Relaxed surfaces of CaScPd2 (P4/mmm)

Miller indices refer to the conventional cell with roughly a = 3.4 Å, c = 7.0 Å. A slab's termination, or an adsorbate's site, needn't be the most stable one. Unless it was free, the lattice is the bulk crystal's, which may come from another functional.

A (001) slab with Ca beyond the crystal's formula (3 Ca, 4 Pd and 2 Sc atoms), relaxed in r2SCAN:
9
Lattice="3.3577 0 0 0 3.3577 0 0 0 29.0224" pbc="T T F"
Ca 0 0 7.641
Pd 1.679 1.679 9.454
Sc 0 0 11.009
Pd 1.679 1.679 12.472
Ca 0 0 14.511
Pd 1.679 1.679 16.55
Sc 0 0 18.013
Pd 1.679 1.679 19.569
Ca 0 0 21.382

A (001) slab with Ca3Pd2 beyond the crystal's formula (4 Ca, 4 Pd and 1 Sc atoms), relaxed in r2SCAN:
9
Lattice="3.3577 0 0 0 3.3577 0 0 0 29.0224" pbc="T T F"
Ca 0 0 7.427
Pd 1.679 1.679 9.101
Ca 0 0 11.018
Pd 1.679 1.679 13.017
Sc 0 0 14.511
Pd 1.679 1.679 16.005
Ca 0 0 18.005
Pd 1.679 1.679 19.922
Ca 0 0 21.596

A (001) slab with Ca4Pd2 beyond the crystal's formula (6 Ca, 6 Pd and 2 Sc atoms), relaxed in r2SCAN:
14
Lattice="4.7486 0 0 0 4.7486 0 0 0 26.0307" pbc="T T F"
Ca 2.374 0 6.733
Pd 0 2.374 7.693
Ca 0 0 9.553
Ca 2.374 2.374 9.553
Pd 2.374 0 11.505
Pd 0 2.374 11.532
Sc 0 0 13.015
Sc 2.374 2.374 13.015
Pd 2.374 0 14.526
Pd 0 2.374 14.499
Ca 0 0 16.478
Ca 2.374 2.374 16.478
Pd 0 2.374 18.338
Ca 2.374 0 19.297

A (001) slab with Pd2 beyond the crystal's formula (4 Ca, 10 Pd and 4 Sc atoms), relaxed in r2SCAN:
18
Lattice="4.7486 0 0 0 4.7486 0 0 0 29.0224" pbc="T T F"
Ca 2.374 2.374 7.667
Pd 0 0 8.143
Pd 2.374 0 9.559
Pd 0 2.374 9.559
Sc 0 0 10.925
Sc 2.374 2.374 11.069
Pd 2.374 0 12.521
Pd 0 2.374 12.521
Ca 0 0 14.511
Ca 2.374 2.374 14.511
Pd 2.374 0 16.501
Pd 0 2.374 16.501
Sc 2.374 2.374 17.953
Sc 0 0 18.098
Pd 2.374 0 19.464
Pd 0 2.374 19.464
Pd 0 0 20.879
Ca 2.374 2.374 21.355

A (001) slab (4 Ca, 8 Pd and 4 Sc atoms), relaxed in r2SCAN:
16
Lattice="4.7486 0 0 0 4.7486 0 0 0 29.0224" pbc="T T F"
Ca 0 0 7.779
Pd 2.374 0 9.552
Pd 0 2.374 9.552
Sc 2.374 2.374 10.915
Sc 0 0 11.092
Pd 2.374 0 12.514
Pd 0 2.374 12.514
Ca 0 0 14.511
Ca 2.374 2.374 14.511
Pd 2.374 0 16.509
Pd 0 2.374 16.509
Sc 0 0 17.931
Sc 2.374 2.374 18.108
Pd 2.374 0 19.47
Pd 0 2.374 19.47
Ca 0 0 21.243
